Relaxed structures from a DFT study of CH3OH adsorbed on Si-terminated hexagonal MoSi2(10-11)

They can include metastable forms and reference structures, such as a clean host or a free molecule. Learned potentials proposed many of the starting structures, and made any amorphous part.

A slab (CH4Mo18OSi42), relaxed in rev-vdW-DF2 with the first 27 atoms held:
66
Lattice="10.3614 0 0 -1.1248 10.3002 0 0 0 22.5" pbc="T T F"
Si 4.466 0.665 6
Si 9.451 2.389 6.018
Si 7.545 4.098 6
Si 2.169 5.822 6.018
Si 0.262 7.532 6
Si 5.248 9.255 6.018
Si 1.502 1.751 6.596
Si 4.58 5.184 6.596
Si 7.659 8.617 6.596
Si 7.383 1.099 7.139
Mo 5.476 2.832 7.148
Si 0.1 4.532 7.139
Mo 8.555 6.265 7.148
Si 3.179 7.965 7.139
Mo 1.273 9.699 7.148
Mo 9.818 0.487 7.717
Mo 2.536 3.92 7.717
Mo 5.614 7.354 7.717
Si 3.408 1.566 8.296
Mo 8.417 3.292 8.287
Si 6.487 4.999 8.296
Mo 1.134 6.726 8.287
Si -0.796 8.433 8.296
Mo 4.213 10.159 8.287
Si 0.491 2.657 8.839
Si 3.57 6.09 8.839
Si 6.649 9.524 8.839
Si 1.39 0.371 9.371
Si 6.359 2.103 9.429
Si 4.47 3.803 9.375
Si 9.443 5.538 9.429
Si 7.551 7.238 9.371
Si 2.162 8.975 9.432
Si 8.768 1.479 10.078
Si 1.485 4.917 10.085
Si 4.574 8.335 10.058
Mo 2.346 2.557 10.481
Mo 5.42 5.987 10.48
Mo 8.497 9.423 10.48
Si 4.272 0.828 10.624
Si 7.352 4.27 10.586
Si 0.071 7.709 10.58
Mo 6.711 0.189 11.159
Mo 9.779 3.629 11.178
Mo 2.501 7.063 11.188
Mo 5.255 3.052 11.619
Mo 8.336 6.489 11.614
Mo 1.05 9.923 11.594
Si 0.312 1.283 11.82
Si 3.39 4.71 11.836
Si 6.463 8.148 11.824
Si 7.661 2.398 12.22
Si 0.371 5.859 12.235
Si 3.463 9.226 12.28
Si 8.79 0.022 12.819
Si 3.16 1.764 12.819
Si 1.463 3.478 12.825
Si 6.32 5.161 12.825
Si 4.573 6.849 12.81
Si 9.395 8.595 12.825
O 3.422 9.516 14.268
H 2.719 10.216 14.323
H 6.094 0.568 14.736
H 5.333 9.111 14.912
C 4.584 9.895 15.07
H 4.272 9.924 16.12

A slab (CH4Mo18OSi42), relaxed in rev-vdW-DF2 with the first 27 atoms held:
66
Lattice="10.3614 0 0 -1.1248 10.3002 0 0 0 22.5" pbc="T T F"
Si 4.466 0.665 6
Si 9.451 2.389 6.018
Si 7.545 4.098 6
Si 2.169 5.822 6.018
Si 0.262 7.532 6
Si 5.248 9.255 6.018
Si 1.502 1.751 6.596
Si 4.58 5.184 6.596
Si 7.659 8.617 6.596
Si 7.383 1.099 7.139
Mo 5.476 2.832 7.148
Si 0.1 4.532 7.139
Mo 8.555 6.265 7.148
Si 3.179 7.965 7.139
Mo 1.273 9.699 7.148
Mo 9.818 0.487 7.717
Mo 2.536 3.92 7.717
Mo 5.614 7.354 7.717
Si 3.408 1.566 8.296
Mo 8.417 3.292 8.287
Si 6.487 4.999 8.296
Mo 1.134 6.726 8.287
Si -0.796 8.433 8.296
Mo 4.213 10.159 8.287
Si 0.491 2.657 8.839
Si 3.57 6.09 8.839
Si 6.649 9.524 8.839
Si 1.39 0.371 9.367
Si 6.362 2.107 9.426
Si 4.469 3.804 9.378
Si 9.444 5.538 9.43
Si 7.55 7.237 9.372
Si 2.16 8.971 9.431
Si 8.771 1.479 10.076
Si 1.487 4.921 10.089
Si 4.576 8.332 10.06
Mo 2.348 2.56 10.481
Mo 5.42 5.984 10.48
Mo 8.494 9.422 10.482
Si 4.268 0.834 10.61
Si 7.353 4.268 10.588
Si 0.07 7.708 10.583
Mo 6.708 0.195 11.144
Mo 9.784 3.627 11.181
Mo 2.504 7.066 11.203
Mo 5.261 3.045 11.621
Mo 8.335 6.488 11.614
Mo 1.043 9.924 11.589
Si 0.307 1.278 11.821
Si 3.397 4.708 11.84
Si 6.459 8.151 11.835
Si 7.667 2.391 12.221
Si 0.37 5.86 12.24
Si 3.451 9.254 12.252
Si 8.768 0.02 12.826
Si 3.144 1.737 12.819
Si 1.471 3.474 12.827
Si 6.323 5.154 12.822
Si 4.591 6.851 12.815
Si 9.384 8.601 12.828
H 4.932 0.374 14.168
O 3.798 9.682 14.19
H 1.815 9.59 14.91
H 2.844 8.128 15.136
C 2.817 9.223 15.176
H 3.136 9.583 16.16

A slab (CH4Mo18OSi42), relaxed in rev-vdW-DF2 with the first 27 atoms held:
66
Lattice="10.3614 0 0 -1.1248 10.3002 0 0 0 22.5" pbc="T T F"
Si 4.466 0.665 6
Si 9.451 2.389 6.018
Si 7.545 4.098 6
Si 2.169 5.822 6.018
Si 0.262 7.532 6
Si 5.248 9.255 6.018
Si 1.502 1.751 6.596
Si 4.58 5.184 6.596
Si 7.659 8.617 6.596
Si 7.383 1.099 7.139
Mo 5.476 2.832 7.148
Si 0.1 4.532 7.139
Mo 8.555 6.265 7.148
Si 3.179 7.965 7.139
Mo 1.273 9.699 7.148
Mo 9.818 0.487 7.717
Mo 2.536 3.92 7.717
Mo 5.614 7.354 7.717
Si 3.408 1.566 8.296
Mo 8.417 3.292 8.287
Si 6.487 4.999 8.296
Mo 1.134 6.726 8.287
Si -0.796 8.433 8.296
Mo 4.213 10.159 8.287
Si 0.491 2.657 8.839
Si 3.57 6.09 8.839
Si 6.649 9.524 8.839
Si 1.384 0.37 9.384
Si 6.363 2.094 9.422
Si 4.469 3.801 9.365
Si 9.456 5.532 9.409
Si 7.555 7.237 9.369
Si 2.141 8.978 9.427
Si 4.53 8.342 10.027
Si 8.774 1.469 10.081
Si 1.493 4.914 10.082
Mo 2.346 2.555 10.474
Mo 5.43 5.994 10.491
Mo 8.51 9.398 10.54
Si 4.275 0.831 10.582
Si 7.353 4.245 10.555
Si 0.061 7.705 10.62
Mo 6.703 0.198 11.152
Mo 9.782 3.626 11.177
Mo 2.5 7.056 11.176
Mo 5.256 3.053 11.6
Mo 8.31 6.427 11.607
Mo 1.124 9.944 11.624
Si 0.341 1.277 11.82
Si 3.383 4.703 11.842
Si 6.314 8.116 11.77
Si 7.636 2.44 12.239
Si 0.397 5.802 12.214
Si 3.518 9.252 12.208
Si 8.746 0.18 12.814
Si 3.245 1.78 12.81
Si 1.483 3.449 12.84
Si 6.284 5.124 12.808
Si 4.542 6.856 12.88
Si 8.417 8.325 13.065
H 0.825 8.056 13.504
O 0.396 8.951 13.605
C 0.653 9.472 14.939
H 1.324 0.169 14.973
H 1.738 9.547 15.1
H 0.187 8.807 15.68

A slab (CH4Mo18OSi42), relaxed in rev-vdW-DF2 with the first 27 atoms held:
66
Lattice="10.3614 0 0 -1.1248 10.3002 0 0 0 22.5" pbc="T T F"
Si 4.466 0.665 6
Si 9.451 2.389 6.018
Si 7.545 4.098 6
Si 2.169 5.822 6.018
Si 0.262 7.532 6
Si 5.248 9.255 6.018
Si 1.502 1.751 6.596
Si 4.58 5.184 6.596
Si 7.659 8.617 6.596
Si 7.383 1.099 7.139
Mo 5.476 2.832 7.148
Si 0.1 4.532 7.139
Mo 8.555 6.265 7.148
Si 3.179 7.965 7.139
Mo 1.273 9.699 7.148
Mo 9.818 0.487 7.717
Mo 2.536 3.92 7.717
Mo 5.614 7.354 7.717
Si 3.408 1.566 8.296
Mo 8.417 3.292 8.287
Si 6.487 4.999 8.296
Mo 1.134 6.726 8.287
Si -0.796 8.433 8.296
Mo 4.213 10.159 8.287
Si 0.491 2.657 8.839
Si 3.57 6.09 8.839
Si 6.649 9.524 8.839
Si 1.39 0.371 9.374
Si 6.365 2.106 9.43
Si 4.471 3.804 9.372
Si 9.442 5.536 9.434
Si 7.547 7.237 9.37
Si 2.159 8.973 9.425
Si 8.768 1.487 10.088
Si 1.495 4.902 10.067
Si 4.566 8.345 10.076
Mo 2.343 2.553 10.479
Mo 5.415 5.988 10.486
Mo 8.501 9.427 10.478
Si 4.278 0.834 10.584
Si 7.356 4.275 10.587
Si 0.065 7.709 10.597
Mo 2.502 7.06 11.148
Mo 6.705 0.195 11.182
Mo 9.79 3.628 11.203
Mo 5.26 3.052 11.615
Mo 8.328 6.495 11.597
Mo 1.056 9.913 11.615
Si 0.31 1.264 11.831
Si 3.383 4.715 11.833
Si 6.463 8.147 11.82
Si 7.66 2.42 12.242
Si 3.461 9.259 12.221
Si 0.346 5.85 12.255
Si 8.759 0.018 12.828
Si 3.258 1.705 12.816
Si 1.513 3.39 12.805
Si 6.307 5.165 12.831
Si 4.567 6.888 12.831
Si 9.353 8.6 12.818
O 0.737 6.138 14.201
H 1.647 5.788 14.341
H 9.178 5.948 14.9
H -0.156 4.494 15.174
C -0.189 5.592 15.194
H 0.095 5.989 16.176
